Relaxed structures: Pm-3m LuMg(100) on Pnma Sr3GeO(010)

4 cells of LuMg(100) on 1 of Sr3GeO(010), with [001] along [100]; the film is strained by −3.9% and −4.1% in the plane and +5.0% along its normal. The learned potential PET-MAD placed the film on the substrate, for up to three pairs of terminations. DFT then relaxed up to 6 Å on each side of the interface, with the rest of the substrate held and the rest of the film rigid, and the same atoms of each slab alone.

The interface (10 Ge, 16 Lu, 16 Mg, 10 O and 30 Sr atoms), relaxed in r2SCAN+rVV10:
82
Lattice="7.1166 0 0 0 7.1282 0 0 0 53.76" pbc="T T F"
O 3.639 3.915 6.639
Sr 5.51 5 6.837
Sr 2.041 5.384 6.88
Sr 3.467 2.792 8.667
Sr 7.018 0.613 8.942
Ge 0.242 3.669 8.993
Ge 3.856 6.902 8.953
Sr 5.536 5.107 11.089
Sr 2.006 5.509 11.075
O 0.027 0.052 11.411
O 3.579 3.509 11.483
Sr 5.129 1.579 11.768
Sr 1.606 1.997 11.773
Ge 3.441 0.027 13.967
Ge 6.999 3.537 13.967
Sr 3.603 3.969 13.967
Sr 0.045 6.723 13.967
Sr 5.167 1.61 16.189
Sr 1.608 1.954 16.189
O 0 0 16.484
O 3.558 3.564 16.484
Sr 5.508 5.174 16.778
Sr 1.95 5.518 16.778
Sr 7.072 0.405 19.001
Sr 3.513 3.159 19.001
Ge 0.117 3.591 19.001
Ge 3.675 7.101 19.001
Sr 5.508 5.174 21.224
Sr 1.95 5.518 21.224
O 0 0 21.518
O 3.558 3.564 21.518
Sr 5.167 1.61 21.813
Sr 1.608 1.954 21.813
Ge 3.441 0.027 24.035
Ge 6.999 3.537 24.035
Sr 3.603 3.969 24.035
Sr 0.045 6.723 24.035
Sr 5.278 1.701 26.197
Sr 1.614 1.944 26.174
O 0.006 0.032 26.566
O 3.562 3.525 26.556
Sr 5.44 5.282 26.857
Sr 1.91 5.515 26.874
Ge 0.126 3.578 28.738
Sr 3.497 2.846 28.994
Sr 7.093 0.601 29.296
Ge 3.674 6.914 29.261
Sr 5.453 4.804 30.976
Sr 1.855 4.945 30.996
O 3.629 3.129 31.646
Lu 3.69 1.067 32.192
Lu 0.087 0.268 33.377
Lu 3.623 3.834 33.704
Lu 0.077 3.826 33.967
Mg 1.997 1.852 35.395
Mg 5.278 1.854 35.393
Mg 1.996 5.863 35.371
Mg 5.274 5.864 35.363
Lu 0.081 3.86 37.318
Lu 0.077 0.294 37.402
Lu 3.644 3.871 37.358
Lu 3.638 0.291 37.598
Mg 1.86 2.076 39.375
Mg 5.418 2.076 39.375
Mg 1.86 5.64 39.375
Mg 5.418 5.64 39.375
Lu 0.081 0.294 41.323
Lu 3.639 0.294 41.323
Lu 0.081 3.858 41.323
Lu 3.639 3.858 41.323
Mg 1.862 2.073 43.228
Mg 5.42 2.073 43.228
Mg 1.862 5.637 43.228
Mg 5.42 5.637 43.228
Lu 0.083 0.293 45.168
Lu 3.641 0.293 45.168
Lu 0.083 3.857 45.168
Lu 3.641 3.857 45.168
Mg 1.861 2.073 47.173
Mg 5.419 2.073 47.173
Mg 1.861 5.637 47.173
Mg 5.419 5.637 47.173

The strained slab of Pm-3m LuMg(100) alone (16 Lu and 16 Mg atoms), relaxed in r2SCAN+rVV10:
32
Lattice="7.1166 0 0 0 7.1282 0 0 0 26.88" pbc="T T F"
Lu 0.088 0.326 6.679
Lu 3.646 0.326 6.679
Lu 0.088 3.89 6.679
Lu 3.646 3.89 6.679
Mg 1.866 2.108 8.552
Mg 5.425 2.108 8.552
Mg 1.866 5.672 8.552
Mg 5.425 5.672 8.552
Lu 0.087 0.325 10.483
Lu 3.646 0.325 10.483
Lu 0.087 3.889 10.483
Lu 3.646 3.889 10.483
Mg 1.865 2.107 12.415
Mg 5.424 2.107 12.415
Mg 1.865 5.672 12.415
Mg 5.424 5.672 12.415
Lu 0.086 0.325 14.363
Lu 3.644 0.325 14.363
Lu 0.086 3.89 14.363
Lu 3.644 3.89 14.363
Mg 1.868 2.104 16.268
Mg 5.426 2.104 16.268
Mg 1.868 5.669 16.268
Mg 5.426 5.669 16.268
Lu 0.088 0.325 18.208
Lu 3.646 0.325 18.208
Lu 0.088 3.889 18.208
Lu 3.646 3.889 18.208
Mg 1.866 2.104 20.212
Mg 5.425 2.104 20.212
Mg 1.866 5.668 20.212
Mg 5.425 5.668 20.212

The interface (10 Ge, 16 Lu, 16 Mg, 10 O and 30 Sr atoms), relaxed in r2SCAN+rVV10:
82
Lattice="7.1166 0 0 0 7.1282 0 0 0 53.76" pbc="T T F"
O 3.639 3.915 6.703
Sr 5.51 5 6.902
Sr 2.041 5.384 6.944
Sr 3.467 2.792 8.731
Sr 7.018 0.613 9.006
Ge 3.856 6.902 9.017
Ge 0.242 3.669 9.057
Sr 2.006 5.509 11.139
Sr 5.536 5.107 11.153
O 0.027 0.052 11.475
O 3.579 3.509 11.547
Sr 5.129 1.579 11.832
Sr 1.606 1.997 11.837
Ge 3.441 0.027 14.031
Ge 6.999 3.537 14.031
Sr 3.603 3.969 14.031
Sr 0.045 6.723 14.031
Sr 5.167 1.61 16.253
Sr 1.608 1.954 16.253
O 0 0 16.548
O 3.558 3.564 16.548
Sr 5.508 5.174 16.843
Sr 1.95 5.518 16.843
Sr 7.072 0.405 19.065
Sr 3.513 3.159 19.065
Ge 0.117 3.591 19.065
Ge 3.675 7.101 19.065
Sr 5.508 5.174 21.288
Sr 1.95 5.518 21.288
O 0 0 21.582
O 3.558 3.564 21.582
Sr 5.167 1.61 21.877
Sr 1.608 1.954 21.877
Ge 3.441 0.027 24.099
Ge 6.999 3.537 24.099
Sr 3.603 3.969 24.099
Sr 0.045 6.723 24.099
Sr 5.178 1.629 26.283
Sr 1.635 1.948 26.282
O 3.563 3.524 26.584
O 0.006 0.051 26.658
Sr 5.465 5.189 26.934
Sr 1.928 5.475 26.943
Ge 0.155 3.68 29.007
Ge 3.739 6.926 29.048
Sr 7.058 0.641 29.169
Sr 3.507 2.831 29.279
Sr 5.443 5.118 31.149
Sr 1.951 5.302 31.147
O 3.629 3.766 31.427
Mg 3.651 3.219 33.275
Mg 3.735 0.162 33.501
Mg 0.17 3.222 33.494
Mg 0.131 0.121 33.576
Lu 5.481 5.248 35.392
Lu 1.931 5.26 35.403
Lu 1.959 1.735 35.664
Lu 5.454 1.752 35.66
Mg 0.149 3.571 37.497
Mg 3.706 3.584 37.529
Mg 0.143 7.008 37.469
Mg 3.713 6.997 37.493
Lu 1.928 1.73 39.443
Lu 5.486 1.73 39.443
Lu 1.928 5.295 39.443
Lu 5.486 5.295 39.443
Mg 0.149 3.513 41.391
Mg 3.707 3.513 41.391
Mg 0.149 7.077 41.391
Mg 3.707 7.077 41.391
Lu 1.924 1.731 43.298
Lu 5.483 1.731 43.298
Lu 1.924 5.296 43.298
Lu 5.483 5.296 43.298
Mg 0.152 3.515 45.216
Mg 3.71 3.515 45.216
Mg 0.152 7.079 45.216
Mg 3.71 7.079 45.216
Lu 1.932 1.734 47.14
Lu 5.49 1.734 47.14
Lu 1.932 5.298 47.14
Lu 5.49 5.298 47.14

The strained slab of Pm-3m LuMg(100) alone (16 Lu and 16 Mg atoms), relaxed in r2SCAN+rVV10:
32
Lattice="7.1166 0 0 0 7.1282 0 0 0 26.88" pbc="T T F"
Mg 0.148 3.505 6.558
Mg 3.707 3.506 6.558
Mg 0.148 7.069 6.557
Mg 3.707 7.068 6.557
Lu 1.928 1.723 8.622
Lu 5.486 1.723 8.622
Lu 1.928 5.287 8.623
Lu 5.486 5.287 8.623
Mg 0.148 3.505 10.577
Mg 3.707 3.505 10.577
Mg 0.148 7.069 10.577
Mg 3.707 7.07 10.577
Lu 1.927 1.723 12.509
Lu 5.486 1.723 12.509
Lu 1.927 5.287 12.509
Lu 5.486 5.287 12.509
Mg 0.148 3.505 14.458
Mg 3.706 3.505 14.458
Mg 0.148 7.069 14.458
Mg 3.706 7.069 14.458
Lu 1.923 1.724 16.365
Lu 5.482 1.724 16.365
Lu 1.923 5.288 16.365
Lu 5.482 5.288 16.365
Mg 0.151 3.508 18.282
Mg 3.709 3.508 18.282
Mg 0.151 7.072 18.282
Mg 3.709 7.072 18.282
Lu 1.931 1.726 20.206
Lu 5.489 1.726 20.206
Lu 1.931 5.29 20.206
Lu 5.489 5.29 20.206
